Relaxed structures: R-3m Sb(0001) on I4/mmm In(101)

4 cells of Sb(0001) on 7 of In(101), with [11-20] along [15-1]; the film is strained by +1.7% and +1.0% in the plane and −1.9% along its normal. The learned potential PET-MAD placed the film on the substrate, for up to three pairs of terminations. DFT then relaxed up to 6 Å on each side of the interface, with the rest of the substrate held and the rest of the film rigid, and the same atoms of each slab alone.

The interface (In35Sb32), relaxed in r2SCAN+rVV10:
67
Lattice="-8.2675 2.8819 0 -6.614 -5.7638 0 0 0 40.32" pbc="T T F"
In -8.268 -4.714 7.145
In -13.228 -1.832 7.145
In -9.921 -1.832 7.145
In -6.614 -1.832 7.145
In -3.307 -1.832 7.145
In -8.268 1.05 7.145
In -4.96 1.05 7.145
In -6.614 -5.7 9.852
In -11.574 -2.818 9.852
In -8.267 -2.818 9.852
In -4.96 -2.818 9.852
In -9.921 0.064 9.852
In -6.614 0.064 9.852
In -3.307 0.064 9.852
In -9.921 -3.795 12.483
In -6.614 -3.795 12.483
In -11.575 -0.913 12.483
In -8.268 -0.913 12.483
In -4.96 -0.913 12.483
In -1.653 -0.913 12.483
In -6.614 1.969 12.483
In -13.205 -1.921 15.139
In -9.88 -1.867 15.09
In -3.284 -1.885 15.075
In -8.252 1.019 15.054
In -4.914 1.024 15.135
In -8.259 -4.701 15.168
In -6.536 -1.845 15.201
In -9.693 0.047 17.695
In -4.722 -2.902 17.778
In -14.766 -2.813 17.78
In -11.295 -2.81 17.831
In -8.046 -2.807 17.827
In -3.171 -0.087 17.779
In -6.451 0.138 17.813
Sb -9.088 -4.428 20.564
Sb -13.192 -2.969 20.564
Sb -5.802 -1.519 20.566
Sb -9.914 -0.087 20.72
Sb -4.18 -3.46 22.13
Sb -8.279 -2.021 22.149
Sb -0.837 -0.551 22.13
Sb -4.971 0.85 22.105
Sb -6.611 -3.945 24.343
Sb -10.749 -2.498 24.318
Sb -3.305 -1.059 24.314
Sb -7.441 0.367 24.312
Sb -9.119 -4.43 25.827
Sb -13.253 -2.989 25.827
Sb -5.812 -1.548 25.827
Sb -9.946 -0.107 25.827
Sb -4.159 -3.469 28.047
Sb -8.293 -2.029 28.047
Sb -0.852 -0.588 28.047
Sb -4.986 0.853 28.047
Sb -6.641 -3.951 29.512
Sb -10.775 -2.51 29.512
Sb -3.334 -1.069 29.512
Sb -7.468 0.372 29.512
Sb -9.133 -4.438 31.813
Sb -13.267 -2.997 31.813
Sb -5.826 -1.556 31.813
Sb -9.96 -0.115 31.813
Sb -4.178 -3.476 33.285
Sb -8.311 -2.035 33.285
Sb -0.871 -0.594 33.285
Sb -5.004 0.847 33.285

The strained slab of R-3m Sb(0001) alone (Sb32), relaxed in r2SCAN+rVV10:
32
Lattice="-8.2675 2.8819 0 -6.614 -5.7638 0 0 0 25.92" pbc="T T F"
Sb -9.085 -4.424 6.591
Sb -13.219 -2.983 6.59
Sb -5.778 -1.542 6.59
Sb -9.912 -0.101 6.591
Sb -4.137 -3.467 8.091
Sb -8.271 -2.026 8.091
Sb -0.83 -0.585 8.091
Sb -4.965 0.856 8.091
Sb -6.629 -3.954 10.361
Sb -10.763 -2.513 10.361
Sb -3.322 -1.072 10.361
Sb -7.456 0.369 10.361
Sb -9.129 -4.438 11.851
Sb -13.262 -2.998 11.851
Sb -5.822 -1.557 11.851
Sb -9.955 -0.116 11.851
Sb -4.168 -3.478 14.071
Sb -8.302 -2.037 14.071
Sb -0.861 -0.596 14.071
Sb -4.995 0.845 14.071
Sb -6.651 -3.96 15.536
Sb -10.784 -2.519 15.536
Sb -3.344 -1.078 15.536
Sb -7.477 0.363 15.536
Sb -9.142 -4.446 17.837
Sb -13.276 -3.005 17.837
Sb -5.835 -1.564 17.837
Sb -9.969 -0.123 17.837
Sb -4.187 -3.484 19.309
Sb -8.32 -2.044 19.309
Sb -0.88 -0.603 19.309
Sb -5.013 0.838 19.309
